Relaxed crystal structures

AgPb2BiSe4 (Cmmm), relaxed in r2SCAN+rVV10:
{"group": "Cmmm", "cell": {"a": 11.964, "b": 8.446, "c": 4.245}, "sites": [["Ag", "2a", 0, 0, 0], ["Bi", "2b", 0.5, 0, 0], ["Pb", "4f", 0.25, 0.25, 0.5], ["Se", "4g", 0.2484, 0, 0], ["Se", "4j", 0, 0.2474, 0.5]]}

Tl2Pb2Se3 (R-3m), relaxed in r2SCAN+rVV10:
{"group": "R-3m", "cell": {"a": 4.32, "c": 39.558}, "sites": [["Se", "3a", 0, 0, 0], ["Pb", "6c", 0, 0, 0.3782], ["Se", "6c", 0, 0, 0.2434], ["Tl", "6c", 0, 0, 0.1332]]}

Tl2Pb2Se3 (R-3m), no spin, relaxed in r2SCAN+rVV10:
{"group": "R-3m", "cell": {"a": 4.373, "c": 38.005}, "sites": [["Se", "3a", 0, 0, 0], ["Pb", "6c", 0, 0, 0.2875], ["Se", "6c", 0, 0, 0.4254], ["Tl", "6c", 0, 0, 0.1355]]}

Tl4Pb3Se5 (R-3m), relaxed in r2SCAN+rVV10:
{"group": "R-3m", "cell": {"a": 4.315, "c": 68.514}, "sites": [["Se", "3a", 0, 0, 0], ["Pb", "6c", 0, 0, 0.3593], ["Se", "6c", 0, 0, 0.2814], ["Tl", "6c", 0, 0, 0.077], ["Tl", "6c", 0, 0, 0.2176], ["Se", "6c", 0, 0, 0.1407], ["Pb", "3b", 0, 0, 0.5]]}

Tl4Pb3Te2Se3 (R-3m), relaxed in r2SCAN+rVV10:
{"group": "R-3m", "cell": {"a": 4.42, "c": 69.124}, "sites": [["Se", "3a", 0, 0, 0], ["Pb", "6c", 0, 0, 0.3581], ["Te", "6c", 0, 0, 0.2803], ["Tl", "6c", 0, 0, 0.0803], ["Tl", "6c", 0, 0, 0.2157], ["Se", "6c", 0, 0, 0.1416], ["Pb", "3b", 0, 0, 0.5]]}

Tl4Pb3Se3S2 (R-3m), relaxed in r2SCAN+rVV10:
{"group": "R-3m", "cell": {"a": 4.253, "c": 68.24}, "sites": [["Se", "3a", 0, 0, 0], ["Pb", "6c", 0, 0, 0.3598], ["Se", "6c", 0, 0, 0.2803], ["Tl", "6c", 0, 0, 0.0785], ["Tl", "6c", 0, 0, 0.2151], ["S", "6c", 0, 0, 0.142], ["Pb", "3b", 0, 0, 0.5]]}
